Relaxed structures from a DFT study of a Si dangling bond (backed by two Si and one O) near the interface of HfO2 on Si(001)

They can include metastable forms and reference structures, such as a clean host or a free molecule. Learned potentials proposed many of the starting structures, and made any amorphous part.

A periodic cell (H3Hf39O90Si104, charge -1), relaxed in r2SCAN:
236
Lattice="10.8885 0 0 0 10.8885 0 -0.3885 -0.5417 31.6355" pbc="T T T"
O 1.316 9.32 0.119
O 1.189 4.128 0.27
Si 2.471 8.084 0.322
Si 7.606 8.35 0.371
Si 0.172 10.444 0.39
Si 5.279 10.636 0.438
Si 2.4 3.053 0.542
Si 7.436 3.152 0.734
Si 5.819 4.947 0.732
Si 0.017 5.214 0.674
Si 1.231 1.285 1.673
Si 9.311 9.455 1.667
Si 6.499 1.298 1.805
Si 3.815 9.383 1.813
Si 9.308 4.022 1.901
Si 3.961 4.091 1.93
Si 1.218 6.811 1.897
Si 6.677 6.772 1.899
Si 2.552 -0.029 3.147
Si 7.99 -0.044 3.08
Si 10.718 2.589 3.125
Si 2.564 5.448 3.242
Si 5.244 8.118 3.193
Si 10.633 8.119 3.157
Si 5.206 2.628 3.266
Si 8.047 5.448 3.283
Si 9.339 1.284 4.512
Si 1.185 4.008 4.505
Si 1.137 9.504 4.493
Si 6.642 9.491 4.499
Si 3.855 1.286 4.605
Si 6.617 4.039 4.556
Si 3.902 6.785 4.604
Si 9.382 6.794 4.627
Si 5.279 -0.06 5.9
Si 10.685 -0.056 5.901
Si 2.516 2.68 5.93
Si 7.995 2.668 5.889
Si 5.258 5.398 5.935
Si 10.748 5.385 5.908
Si 2.504 8.152 5.897
Si 7.974 8.15 5.919
Si 9.358 4.036 7.25
Si 1.15 1.317 7.268
Si 6.628 1.312 7.273
Si 3.888 4.038 7.299
Si 1.193 6.759 7.291
Si 6.623 6.78 7.272
Si 3.896 9.484 7.256
Si 9.336 9.487 7.296
Si 2.538 -0.036 8.603
Si 5.265 2.672 8.644
Si 10.701 2.688 8.633
Si 8.003 5.413 8.598
Si 5.242 8.12 8.63
Si 10.699 8.116 8.647
Si 7.978 -0.041 8.662
Si 2.546 5.406 8.675
Si 3.874 1.308 9.996
Si 9.351 1.339 10.003
Si 1.167 4.032 10.025
Si 6.647 4.07 9.965
Si 9.342 6.743 10.011
Si 3.923 6.765 10.03
Si 1.201 9.489 9.976
Si 6.588 9.477 10.01
Si 10.747 -0.019 11.331
Si 8.006 2.739 11.338
Si 5.214 -0.047 11.372
Si 2.532 2.665 11.386
Si 5.295 5.386 11.371
Si 10.71 5.4 11.398
Si 2.551 8.142 11.358
Si 7.934 8.077 11.352
Si 6.571 1.417 12.622
Si 9.343 9.484 12.582
Si 3.925 4.023 12.721
Si 1.229 6.763 12.721
Si 1.183 1.313 12.789
Si 9.353 4.05 12.79
Si 6.613 6.719 12.803
Si 3.87 9.476 12.786
Si 7.978 0.036 13.808
Si 10.678 8.141 13.96
Si 5.262 2.688 14.132
Si 2.635 5.407 14.093
Si 5.21 8.077 14.141
Si 2.532 -0.039 14.194
Si -0.136 2.718 14.167
Si 7.987 5.363 14.206
Si 6.674 9.586 15.156
Si 9.232 1.31 15.304
Si 9.458 6.76 15.418
Si 1.108 9.413 15.436
Si 1.301 4.087 15.517
Si 3.954 1.297 15.566
Si 6.584 4.018 15.61
Si 3.913 6.716 15.64
Si 8.104 8.338 16.443
Si 10.317 10.596 16.571
Si 0.328 5.859 16.728
Si 1.975 7.611 16.665
Si 5.545 -0.02 16.754
Si 7.676 2.288 16.788
Si 2.901 2.958 16.892
Si 5.134 5.2 17.114
O 9.169 9.481 17.21
O 6.63 1.103 17.33
O 6.969 7.647 17.338
O 4.019 4.013 17.572
O 10.575 0.423 18.033
H 8.377 2.831 17.978
O 4.996 9.891 17.97
H 2.164 8.041 18.069
O -0.025 5.414 18.241
O 2.326 2.318 18.279
O 5.719 5.756 18.541
Hf 5.967 8.002 19.047
Hf 9.215 10.237 19.326
O 7.709 8.983 19.413
Hf 0.986 1.405 19.475
O 3.903 7.901 19.592
O 1.667 10.303 19.551
Hf 3.674 10.012 19.719
O 10.561 2.844 19.79
O 8.075 0.908 19.896
O 4.325 1.077 19.933
O 8.573 6.151 19.864
Hf 10.111 4.864 19.993
O 5.97 3.023 20.054
Hf 3.934 3.184 20.23
O 10.104 8.753 20.327
O 2.477 4.576 20.497
Hf 6.828 4.962 20.472
O 5.488 9.741 20.633
O 8.502 3.783 20.684
O 10.478 0.385 20.794
Hf 6.238 0.913 20.791
O 6.512 7.13 20.754
O 2.08 1.986 21.075
O 4.811 5.073 21.072
Hf 3.334 6.634 21.161
Hf 8.373 7.859 21.194
Hf 9.206 2.013 21.405
Hf 0.855 9.595 21.496
O 0.347 5.295 21.563
O 1.521 7.662 21.591
O 2.95 10.08 21.645
O 7.636 9.902 21.892
O 7.308 1.945 22.209
O 4.032 2.903 22.255
Hf 1.668 3.834 22.311
O 4.426 7.685 22.345
O 9.144 6.37 22.437
O 6.901 4.953 22.517
O -0.224 2.846 22.566
O 5.233 0.487 22.651
Hf 3.187 0.878 22.765
Hf 5.701 9.135 22.776
O 10.202 8.761 22.883
O 3.031 5.461 22.956
Hf 0.171 6.784 23.026
Hf 5.008 4.559 23.247
O 1.084 -0.202 23.258
O 7.418 7.976 23.256
O 9.232 0.784 23.412
O 2.041 2.286 23.699
Hf 8.625 9.773 23.737
Hf 7.851 6.019 24.047
Hf 0.208 1.512 24.109
Hf 6.783 1.502 24.128
O 0.87 5.065 24.087
O 5.941 3.247 24.413
O 1.649 7.755 24.356
O 6.679 10.37 24.421
O 3.307 -0.226 24.505
O 5.746 6.007 24.535
O 4.973 8.61 24.771
O 9.944 6.676 24.861
Hf 2.621 6.029 25.006
O 3.672 4.28 25.119
O 8.559 4.436 25.25
Hf 1.647 9.598 25.29
O 5.148 1.336 25.641
O 0.263 2.894 25.556
O 8.839 9.634 25.725
O 0.73 0.435 25.802
O 7.998 1.531 25.784
Hf 10.543 4.84 25.809
O 7.667 7.071 25.851
Hf 4.761 10.283 25.932
Hf 5.692 7.276 26.118
Hf 4.41 3.019 26.42
O 3.686 6.868 26.526
O 1.432 5.716 26.596
Hf 9.423 7.792 26.6
O 0.329 8.764 26.71
O 3.029 9.528 26.799
Hf 7.839 3.288 26.897
O 5.983 4.182 26.914
O 6.217 9.2 27.072
Hf 8.014 -0.14 27.349
Hf 0.499 1.851 27.379
O 2.535 2.706 27.354
O 9.816 3.413 27.385
O 9.9 6.02 27.544
O 9.821 0.531 27.87
O 4.501 0.305 27.977
O 7.108 1.685 28.056
O 6.151 6.725 28.121
Hf 2.448 6.718 28.233
O 8.914 8.928 28.233
O 1.44 0.255 28.563
O 3.742 5.259 28.677
Hf -0.077 9.758 28.72
O 4.765 2.933 28.776
O 7.859 4.31 28.775
Hf 5.899 4.881 28.908
Hf 3.102 9.956 28.859
O 1.597 8.511 28.99
O 0.565 2.985 29.115
Hf 10.153 4.653 29.056
O 4.274 8.332 29.125
O 6.919 -0.474 29.219
Hf 2.543 3.622 29.176
O 1.254 5.372 29.185
Hf 6.281 8.463 29.205
Hf 5.646 1.152 29.317
O 7.444 7.33 30.472
O 10.193 10.287 30.529
O 4.369 -0.131 30.616
O 2.798 2.409 30.751
O 5.379 4.84 30.809
H 7.242 2.289 30.88
O 9.806 5.147 30.932
O 6.02 8.959 31.549

A periodic cell (H3Hf39O90Si104, net moment 1 μB), relaxed in r2SCAN:
236
Lattice="10.8885 0 0 0 10.8885 0 -0.3885 -0.5417 31.6355" pbc="T T T"
O 1.311 9.356 0.211
O 1.181 4.135 0.268
Si 7.632 8.376 0.379
Si 0.138 10.49 0.411
Si 5.358 10.706 0.423
Si 2.401 3.067 0.538
Si 10.86 5.176 0.647
Si 7.44 3.173 0.733
Si 5.823 4.968 0.72
Si 2.389 8.211 0.672
Si 1.227 1.315 1.68
Si 9.31 9.475 1.695
Si 6.529 1.332 1.839
Si 9.296 4.018 1.925
Si 3.969 4.101 1.923
Si 6.69 6.788 1.892
Si 3.929 9.494 1.866
Si 1.134 6.733 1.956
Si 8.002 -0.023 3.112
Si 10.72 2.601 3.148
Si 2.545 0.009 3.167
Si 5.276 8.117 3.221
Si 10.622 8.148 3.191
Si 5.211 2.653 3.279
Si 2.582 5.438 3.266
Si 8.045 5.466 3.292
Si 9.348 1.297 4.54
Si 1.185 4.014 4.529
Si 1.153 9.515 4.512
Si 6.656 9.51 4.526
Si 3.867 1.311 4.623
Si 6.622 4.057 4.571
Si 3.905 6.8 4.619
Si 9.377 6.8 4.649
Si 5.282 -0.046 5.917
Si 10.695 -0.045 5.919
Si 7.998 2.683 5.905
Si 5.263 5.411 5.949
Si 10.752 5.397 5.927
Si 2.513 8.164 5.917
Si 7.981 8.164 5.942
Si 2.519 2.691 5.951
Si 1.156 1.326 7.286
Si 6.634 1.325 7.287
Si 9.362 4.047 7.266
Si 3.895 4.05 7.312
Si 1.197 6.77 7.306
Si 6.627 6.79 7.288
Si 3.903 9.496 7.273
Si 9.346 9.499 7.313
Si 2.544 -0.027 8.619
Si 10.705 2.697 8.646
Si 8.007 5.423 8.612
Si 5.248 8.131 8.643
Si 7.984 -0.03 8.674
Si 5.27 2.682 8.658
Si 2.551 5.416 8.686
Si 10.705 8.125 8.662
Si 3.879 1.318 10.008
Si 9.356 1.348 10.014
Si 1.173 4.04 10.035
Si 6.652 4.079 9.976
Si 3.928 6.773 10.04
Si 9.347 6.751 10.023
Si 1.206 9.498 9.989
Si 6.594 9.486 10.02
Si -0.137 -0.011 11.339
Si 8.011 2.747 11.347
Si 5.22 -0.04 11.38
Si 2.536 2.673 11.396
Si 5.299 5.394 11.38
Si 10.714 5.406 11.406
Si 2.556 8.148 11.368
Si 7.938 8.085 11.361
Si 6.574 1.424 12.628
Si 9.347 9.491 12.588
Si 3.93 4.03 12.728
Si 1.234 6.767 12.728
Si 1.187 1.321 12.796
Si 9.358 4.056 12.797
Si 6.617 6.725 12.81
Si 3.876 9.482 12.792
Si 7.981 0.042 13.812
Si 10.682 8.145 13.961
Si 5.265 2.692 14.137
Si 2.64 5.411 14.099
Si 5.213 8.081 14.146
Si 2.537 -0.033 14.197
Si -0.133 2.723 14.173
Si 7.99 5.367 14.21
Si 6.677 9.59 15.156
Si 9.234 1.317 15.306
Si 9.463 6.762 15.417
Si 1.113 9.416 15.434
Si 1.306 4.088 15.522
Si 3.957 1.3 15.571
Si 6.589 4.019 15.612
Si 3.917 6.721 15.645
Si 8.108 8.339 16.438
Si 10.321 10.598 16.563
Si 0.333 5.862 16.724
Si 1.977 7.617 16.666
Si 5.548 -0.02 16.755
Si 7.677 2.289 16.794
Si 2.907 2.959 16.898
Si 5.138 5.2 17.111
O 9.173 9.482 17.204
O 6.631 1.103 17.335
O 6.972 7.646 17.332
O 4.025 4.015 17.578
O 10.582 0.424 18.025
H 8.377 2.834 17.984
O 4.998 9.886 17.967
H 2.158 8.05 18.07
O -0.021 5.413 18.235
O 2.344 2.319 18.293
O 5.728 5.754 18.538
Hf 5.967 7.997 19.038
Hf 9.22 10.229 19.312
O 7.709 8.98 19.408
Hf 0.987 1.395 19.467
O 1.665 10.291 19.545
O 3.901 7.886 19.581
Hf 3.669 9.997 19.708
O 10.567 2.837 19.79
O 8.57 6.148 19.849
O 8.077 0.897 19.885
O 4.322 1.059 19.934
O 5.967 3.012 20.033
Hf 10.107 4.857 19.977
Hf 3.933 3.166 20.207
O 10.107 8.742 20.308
Hf 6.822 4.954 20.446
O 2.474 4.556 20.488
O 5.482 9.724 20.626
O 8.497 3.774 20.662
O 6.51 7.126 20.75
O 10.478 0.376 20.788
Hf 6.24 0.894 20.776
O 2.079 1.966 21.074
O 4.808 5.058 21.056
Hf 3.331 6.616 21.141
Hf 8.376 7.848 21.175
Hf 9.203 2.008 21.387
Hf 0.852 9.58 21.482
O 0.343 5.279 21.55
O 1.516 7.646 21.583
O 2.945 10.069 21.639
O 7.62 9.899 21.888
O 7.302 1.94 22.186
O 4.042 2.88 22.243
Hf 1.658 3.81 22.289
O 4.415 7.668 22.333
O 9.136 6.352 22.42
O 6.896 4.945 22.497
O 5.238 0.469 22.649
O -0.229 2.827 22.564
Hf 3.193 0.868 22.749
Hf 5.695 9.114 22.756
O 3.031 5.436 22.938
O 10.183 8.74 22.857
Hf 0.159 6.769 23.005
Hf 5.014 4.53 23.225
O 7.413 7.966 23.248
O 1.071 -0.241 23.266
O 9.218 0.773 23.402
O 2.036 2.261 23.688
Hf 8.618 9.759 23.72
Hf 7.835 6.011 24.02
Hf 0.205 1.482 24.095
Hf 6.784 1.49 24.099
O 0.862 5.044 24.066
O 5.986 3.25 24.405
O 1.637 7.734 24.352
O 6.674 10.357 24.436
O 3.299 -0.248 24.501
O 5.727 5.996 24.517
O 9.936 6.661 24.844
O 4.966 8.594 24.758
Hf 2.617 5.995 24.956
O 3.665 4.243 25.096
O 8.548 4.423 25.217
Hf 1.659 9.58 25.276
O 0.252 2.864 25.548
O 5.13 1.339 25.598
O 8.87 9.621 25.71
O 0.724 0.402 25.802
O 7.998 1.517 25.768
Hf 10.518 4.808 25.774
O 7.653 7.049 25.844
Hf 4.784 10.277 25.902
Hf 5.676 7.259 26.1
Hf 4.384 2.997 26.412
O 3.663 6.836 26.493
O 1.413 5.663 26.556
Hf 9.411 7.775 26.577
O 0.355 8.707 26.746
O 3.055 9.49 26.796
Hf 7.801 3.291 26.851
O 5.942 4.19 26.899
O 6.232 9.202 27.054
Hf 8.014 -0.132 27.316
O 2.512 2.697 27.349
Hf 0.483 1.83 27.367
O 9.778 3.386 27.363
O 9.895 5.996 27.516
O 4.497 0.326 27.946
O 9.823 0.5 27.873
O 7.098 1.702 28.021
Hf 2.341 6.676 28.127
O 6.124 6.734 28.113
O 8.899 8.901 28.221
O 1.438 0.222 28.557
O 7.829 4.326 28.746
O 3.68 5.294 28.682
Hf -0.066 9.723 28.697
O 4.737 2.954 28.77
Hf 3.129 9.934 28.822
Hf 5.862 4.893 28.884
Hf 10.095 4.631 29.025
O 1.646 8.465 29.027
O 0.536 2.983 29.096
O 6.938 -0.442 29.195
Hf 2.512 3.626 29.162
O 1.207 5.378 29.194
O 4.38 8.436 29.241
Hf 6.365 8.48 29.18
Hf 5.64 1.169 29.282
O 7.487 7.351 30.49
O 10.209 10.238 30.522
O 4.422 -0.037 30.644
O 2.78 2.427 30.742
O 5.362 4.862 30.8
H 7.263 2.295 30.889
O 9.762 5.115 30.918
O 6.086 9.016 31.573

A periodic cell (H3Hf39O90Si104, charge +1), relaxed in r2SCAN:
236
Lattice="10.8885 0 0 0 10.8885 0 -0.3885 -0.5417 31.6355" pbc="T T T"
O 6.544 9.619 0.005
O 1.195 4.156 0.281
O 1.33 9.394 0.28
Si 7.663 8.4 0.388
Si 0.116 10.537 0.414
Si 2.413 3.079 0.535
Si 5.47 10.8 0.452
Si 10.832 5.15 0.618
Si 7.474 3.188 0.742
Si 5.849 4.976 0.713
Si 2.28 8.402 1.095
Si 1.236 1.341 1.685
Si 9.332 9.488 1.717
Si 6.6 1.37 1.912
Si 3.998 4.098 1.918
Si 6.718 6.8 1.886
Si 4.053 9.577 1.919
Si 9.311 4.021 1.956
Si 1.114 6.666 1.998
Si 2.545 0.038 3.192
Si 8.048 -0.014 3.159
Si 10.744 2.613 3.176
Si 10.645 8.178 3.221
Si 5.237 2.677 3.305
Si 2.627 5.423 3.291
Si 8.062 5.483 3.304
Si 5.325 8.114 3.257
Si 1.179 9.53 4.549
Si 3.905 1.323 4.646
Si 9.384 1.31 4.578
Si 1.213 4.016 4.555
Si 6.646 4.078 4.596
Si 3.93 6.81 4.64
Si 6.693 9.519 4.558
Si 9.404 6.796 4.668
Si 5.31 -0.043 5.941
Si 8.02 2.695 5.926
Si 10.779 5.399 5.949
Si 2.54 8.17 5.941
Si 10.721 -0.031 5.956
Si 2.543 2.692 5.973
Si 5.288 5.423 5.973
Si 8.017 8.172 5.965
Si 1.185 1.333 7.316
Si 6.657 1.335 7.306
Si 3.922 4.057 7.329
Si 9.384 4.054 7.285
Si 1.219 6.777 7.325
Si 6.655 6.797 7.307
Si 3.928 9.504 7.293
Si 9.372 9.506 7.34
Si 2.568 -0.023 8.641
Si 8.029 5.428 8.631
Si 8.003 -0.024 8.692
Si 5.291 2.687 8.675
Si 10.726 2.704 8.665
Si 2.572 5.419 8.7
Si 5.273 8.137 8.658
Si 10.727 8.129 8.683
Si 3.9 1.324 10.025
Si 9.375 1.353 10.029
Si 6.672 4.084 9.99
Si 9.366 6.756 10.04
Si 1.227 9.502 10.005
Si 6.613 9.493 10.037
Si 1.192 4.047 10.05
Si 3.949 6.777 10.051
Si -0.12 -0.007 11.35
Si 5.236 -0.036 11.395
Si 2.552 2.677 11.409
Si 8.027 2.749 11.359
Si 5.316 5.396 11.39
Si 10.73 5.409 11.419
Si 2.574 8.149 11.379
Si 7.953 8.087 11.374
Si 6.588 1.428 12.637
Si 9.361 9.495 12.595
Si 3.945 4.033 12.737
Si 1.25 6.769 12.737
Si 1.201 1.324 12.806
Si 9.372 4.058 12.806
Si 6.631 6.727 12.82
Si 3.89 9.484 12.802
Si 7.992 0.044 13.816
Si 10.694 8.147 13.965
Si 5.276 2.693 14.144
Si 2.652 5.412 14.107
Si 2.548 -0.032 14.202
Si -0.122 2.724 14.18
Si 8 5.365 14.216
Si 5.223 8.08 14.152
Si 6.685 9.592 15.157
Si 9.239 1.32 15.309
Si 9.472 6.764 15.415
Si 1.124 9.417 15.435
Si 1.315 4.089 15.525
Si 3.965 1.301 15.574
Si 6.598 4.018 15.619
Si 3.925 6.723 15.651
Si 8.111 8.335 16.435
Si 10.326 10.597 16.555
Si 0.34 5.865 16.719
Si 1.983 7.619 16.667
Si 5.553 -0.021 16.755
Si 7.682 2.286 16.801
Si 2.912 2.958 16.9
Si 5.142 5.198 17.11
O 9.179 9.479 17.197
O 6.636 1.099 17.338
O 6.975 7.642 17.327
O 4.03 4.013 17.583
O 10.579 0.428 18.016
H 8.383 2.831 17.989
O 4.995 9.881 17.961
H 2.154 8.053 18.071
O -0.02 5.413 18.227
O 2.354 2.318 18.3
O 5.732 5.753 18.536
Hf 5.961 7.993 19.028
Hf 9.216 10.224 19.295
O 7.7 8.982 19.401
Hf 0.979 1.389 19.455
O 1.652 10.283 19.531
O 3.891 7.874 19.567
Hf 3.655 9.983 19.692
O 10.56 2.832 19.781
O 8.558 6.149 19.833
O 8.07 0.89 19.872
O 4.31 1.045 19.931
O 5.955 3.005 20.009
Hf 10.093 4.853 19.957
Hf 3.924 3.154 20.181
O 10.101 8.733 20.284
Hf 6.807 4.949 20.426
O 2.46 4.54 20.473
O 8.482 3.77 20.639
O 5.465 9.709 20.613
O 6.5 7.128 20.747
O 10.469 0.369 20.778
Hf 6.231 0.878 20.758
O 4.794 5.048 21.038
O 2.069 1.953 21.067
Hf 3.313 6.598 21.117
Hf 8.372 7.841 21.155
Hf 9.188 2.005 21.365
O 0.327 5.267 21.532
Hf 0.837 9.566 21.461
O 1.498 7.633 21.568
O 2.927 10.062 21.627
O 7.592 9.901 21.882
O 7.285 1.94 22.161
O 4.04 2.862 22.226
Hf 1.64 3.793 22.267
O 4.391 7.653 22.315
O 9.114 6.335 22.401
O 6.878 4.937 22.478
O 5.232 0.455 22.638
O -0.244 2.813 22.552
Hf 3.191 0.864 22.723
Hf 5.675 9.091 22.729
O 10.148 8.722 22.825
O 3.016 5.416 22.918
Hf 0.135 6.754 22.982
Hf 5.001 4.51 23.205
O 7.396 7.96 23.241
O 1.039 -0.283 23.27
O 9.193 0.766 23.386
O 2.02 2.239 23.67
Hf 8.598 9.75 23.699
O 0.839 5.028 24.042
Hf 7.805 6.006 23.996
Hf 0.188 1.462 24.073
Hf 6.768 1.485 24.067
O 1.611 7.712 24.336
O 6.005 3.254 24.398
O 6.647 10.352 24.447
O 3.281 -0.266 24.479
O 5.693 5.987 24.497
O 4.946 8.574 24.736
O 9.909 6.651 24.824
Hf 2.597 5.969 24.922
O 3.642 4.215 25.071
O 8.523 4.415 25.183
Hf 1.641 9.57 25.227
O 0.223 2.843 25.527
O 5.099 1.343 25.557
O 7.981 1.511 25.745
Hf 10.486 4.786 25.738
O 8.859 9.607 25.69
O 0.708 0.383 25.791
O 7.619 7.022 25.844
Hf 4.795 10.272 25.852
Hf 5.64 7.241 26.084
Hf 4.347 2.981 26.399
O 1.381 5.613 26.52
O 3.626 6.803 26.481
Hf 9.381 7.759 26.548
O 0.342 8.681 26.742
Hf 7.754 3.297 26.803
O 3.056 9.446 26.756
O 5.892 4.2 26.881
O 6.214 9.197 27.036
Hf 7.994 -0.121 27.277
Hf 0.451 1.817 27.343
O 2.473 2.688 27.335
O 9.732 3.367 27.336
O 9.875 5.979 27.49
O 4.471 0.334 27.911
O 9.804 0.477 27.861
O 7.08 1.72 27.987
Hf 2.254 6.634 28.075
O 6.061 6.748 28.118
O 8.872 8.88 28.204
O 1.417 0.198 28.536
O 7.791 4.342 28.715
O 3.62 5.305 28.7
Hf -0.088 9.697 28.656
Hf 3.102 9.903 28.72
O 4.696 2.964 28.752
Hf 5.816 4.896 28.861
Hf 10.033 4.608 28.99
O 1.646 8.427 29.01
O 0.49 2.965 29.081
Hf 2.465 3.616 29.144
O 6.943 -0.419 29.159
Hf 5.616 1.178 29.241
O 1.148 5.356 29.185
Hf 6.4 8.501 29.152
O 4.439 8.569 29.35
O 7.504 7.386 30.498
O 10.224 10.198 30.512
O 4.545 0.116 30.736
O 2.754 2.43 30.73
O 5.365 4.861 30.795
H 7.318 2.28 30.914
O 9.727 5.089 30.906

A periodic cell (H3Hf39O90Si104, charge +1), relaxed in HSE06:
236
Lattice="10.8885 0 0 0 10.8885 0 -0.3885 -0.5417 31.6355" pbc="T T T"
O 6.589 9.666 0.095
O 1.22 4.172 0.317
O 1.375 9.417 0.308
Si 7.682 8.43 0.418
Si 0.147 10.546 0.426
Si 5.551 10.866 0.534
Si 2.429 3.088 0.563
Si 10.859 5.169 0.631
Si 5.883 4.979 0.735
Si 7.516 3.209 0.802
Si 2.311 8.449 1.157
Si 1.25 1.356 1.709
Si 9.367 9.5 1.739
Si 4.026 4.106 1.934
Si 6.736 6.818 1.901
Si 6.661 1.408 2.002
Si 9.346 4.057 1.994
Si 1.142 6.687 2.014
Si 4.096 9.625 1.954
Si 8.099 -0.004 3.202
Si 2.566 0.062 3.218
Si 10.769 2.632 3.2
Si 10.672 8.19 3.241
Si 5.259 2.705 3.346
Si 2.654 5.438 3.303
Si 8.081 5.512 3.326
Si 5.349 8.134 3.276
Si 9.419 1.33 4.609
Si 1.24 4.034 4.569
Si 6.669 4.106 4.62
Si 1.202 9.546 4.566
Si 6.721 9.532 4.578
Si 3.922 1.344 4.672
Si 3.953 6.828 4.653
Si 9.424 6.82 4.69
Si 8.038 2.712 5.94
Si 5.33 -0.03 5.951
Si 10.75 -0.016 5.977
Si 2.562 2.712 5.993
Si 5.307 5.445 5.99
Si 10.799 5.414 5.957
Si 2.559 8.183 5.951
Si 8.037 8.188 5.987
Si 1.207 1.349 7.331
Si 6.674 1.35 7.314
Si 3.94 4.075 7.341
Si 9.403 4.069 7.292
Si 1.236 6.791 7.332
Si 6.672 6.816 7.322
Si 3.946 9.517 7.3
Si 9.391 9.524 7.353
Si 2.586 -0.013 8.646
Si 8.045 5.439 8.634
Si 8.016 -0.01 8.697
Si 5.306 2.699 8.68
Si 10.739 2.716 8.669
Si 2.585 5.433 8.706
Si 10.742 8.14 8.687
Si 5.286 8.151 8.665
Si 3.915 1.334 10.025
Si 9.387 1.366 10.029
Si 1.204 4.058 10.049
Si 6.686 4.095 9.989
Si 9.379 6.767 10.039
Si 1.24 9.513 10.004
Si 6.625 9.507 10.037
Si 3.961 6.791 10.052
Si -0.111 0.001 11.343
Si 5.245 -0.028 11.392
Si 2.561 2.683 11.4
Si 8.037 2.76 11.355
Si 5.325 5.405 11.383
Si 10.74 5.417 11.415
Si 7.962 8.095 11.365
Si 2.583 8.159 11.375
Si 6.596 1.438 12.627
Si 9.368 9.502 12.582
Si 3.953 4.039 12.722
Si 1.258 6.777 12.727
Si 1.208 1.331 12.794
Si 9.381 4.066 12.798
Si 6.639 6.735 12.807
Si 3.897 9.493 12.793
Si 7.995 0.047 13.798
Si 10.697 8.152 13.946
Si 5.279 2.7 14.126
Si 2.657 5.414 14.087
Si 5.227 8.084 14.135
Si 2.55 -0.027 14.188
Si -0.116 2.728 14.164
Si 8.004 5.372 14.2
Si 6.684 9.598 15.138
Si 9.244 1.321 15.286
Si 9.473 6.773 15.394
Si 1.124 9.419 15.414
Si 1.319 4.095 15.502
Si 3.967 1.309 15.55
Si 6.599 4.025 15.594
Si 3.928 6.721 15.623
Si 8.109 8.342 16.414
Si 10.323 10.594 16.536
Si 1.985 7.614 16.633
Si 5.549 -0.014 16.732
Si 0.338 5.867 16.692
Si 7.681 2.288 16.764
Si 2.913 2.963 16.877
Si 5.142 5.2 17.086
O 9.176 9.483 17.178
O 6.635 1.106 17.299
O 6.973 7.66 17.31
O 4.03 4.018 17.551
O 4.99 9.9 17.946
O 10.578 0.42 17.997
H 8.378 2.826 17.956
H 2.171 8.045 18.035
O -0.034 5.415 18.195
O 2.352 2.319 18.271
O 5.731 5.755 18.51
Hf 5.962 7.995 19.013
Hf 9.213 10.222 19.277
Hf 0.979 1.388 19.429
O 7.704 8.973 19.396
O 1.654 10.287 19.514
O 3.89 7.881 19.552
Hf 3.656 9.987 19.682
O 10.559 2.829 19.763
O 8.56 6.143 19.833
O 8.065 0.877 19.866
O 4.303 1.049 19.938
Hf 10.091 4.848 19.929
O 5.945 3.001 20.017
Hf 3.918 3.159 20.179
O 10.094 8.738 20.274
Hf 6.805 4.949 20.421
O 2.458 4.548 20.467
O 8.481 3.765 20.61
O 5.465 9.715 20.599
O 6.5 7.121 20.726
O 10.471 0.37 20.751
Hf 6.225 0.883 20.753
O 2.066 1.964 21.041
O 4.789 5.048 21.026
Hf 3.309 6.599 21.104
Hf 8.368 7.836 21.145
Hf 9.187 2.004 21.34
Hf 0.829 9.562 21.441
O 0.314 5.261 21.514
O 1.488 7.63 21.555
O 2.915 10.066 21.609
O 7.582 9.885 21.881
O 7.294 1.929 22.155
O 4.022 2.87 22.217
Hf 1.629 3.793 22.251
O 4.386 7.654 22.295
O 9.105 6.336 22.4
O -0.251 2.803 22.535
O 6.871 4.935 22.469
O 5.228 0.461 22.626
Hf 3.185 0.868 22.699
Hf 5.672 9.085 22.717
O 10.139 8.716 22.811
O 3.011 5.419 22.906
Hf 0.124 6.748 22.968
Hf 4.993 4.511 23.194
O 7.388 7.953 23.235
O 1.031 -0.294 23.256
O 9.194 0.751 23.381
O 2.007 2.231 23.644
Hf 8.588 9.74 23.689
O 0.831 5.025 24.027
Hf 7.796 6 23.993
Hf 0.182 1.456 24.055
Hf 6.757 1.484 24.058
O 1.597 7.701 24.323
O 5.981 3.242 24.378
O 6.632 10.35 24.431
O 3.281 -0.269 24.455
O 5.693 5.977 24.491
O 4.947 8.559 24.724
O 9.897 6.636 24.816
Hf 2.584 5.959 24.907
O 3.636 4.213 25.057
O 8.513 4.405 25.182
Hf 1.63 9.568 25.189
O 0.209 2.831 25.514
O 5.097 1.337 25.566
O 7.96 1.502 25.743
Hf 10.473 4.773 25.728
O 8.833 9.59 25.681
O 0.709 0.382 25.77
O 7.61 7.006 25.846
Hf 4.798 10.261 25.823
Hf 5.632 7.229 26.082
Hf 4.337 2.978 26.389
O 1.373 5.591 26.502
O 3.614 6.78 26.475
Hf 9.378 7.749 26.535
O 0.323 8.693 26.712
O 3.057 9.421 26.703
Hf 7.751 3.288 26.813
O 5.888 4.181 26.884
O 6.188 9.173 27.026
Hf 7.996 -0.124 27.27
Hf 0.451 1.806 27.326
O 2.467 2.674 27.33
O 9.735 3.363 27.327
O 9.881 5.969 27.484
O 4.461 0.309 27.914
O 9.809 0.462 27.851
O 7.105 1.714 28.001
Hf 2.237 6.585 28.06
O 6.021 6.741 28.132
O 8.879 8.871 28.192
O 1.415 0.173 28.514
Hf -0.1 9.683 28.647
Hf 3.075 9.867 28.64
O 4.691 2.944 28.745
O 7.788 4.341 28.706
O 3.611 5.275 28.708
Hf 5.8 4.875 28.866
Hf 10.029 4.593 28.988
O 1.641 8.386 28.96
O 6.948 -0.436 29.127
O 0.483 2.94 29.07
Hf 6.386 8.499 29.147
Hf 5.619 1.156 29.234
Hf 2.457 3.583 29.151
O 1.144 5.318 29.176
O 4.447 8.647 29.41
O 7.485 7.427 30.522
O 10.262 10.179 30.519
O 2.74 2.422 30.748
O 4.694 0.24 30.843
O 5.396 4.827 30.808
O 9.756 5.076 30.91
H 7.378 2.281 30.989
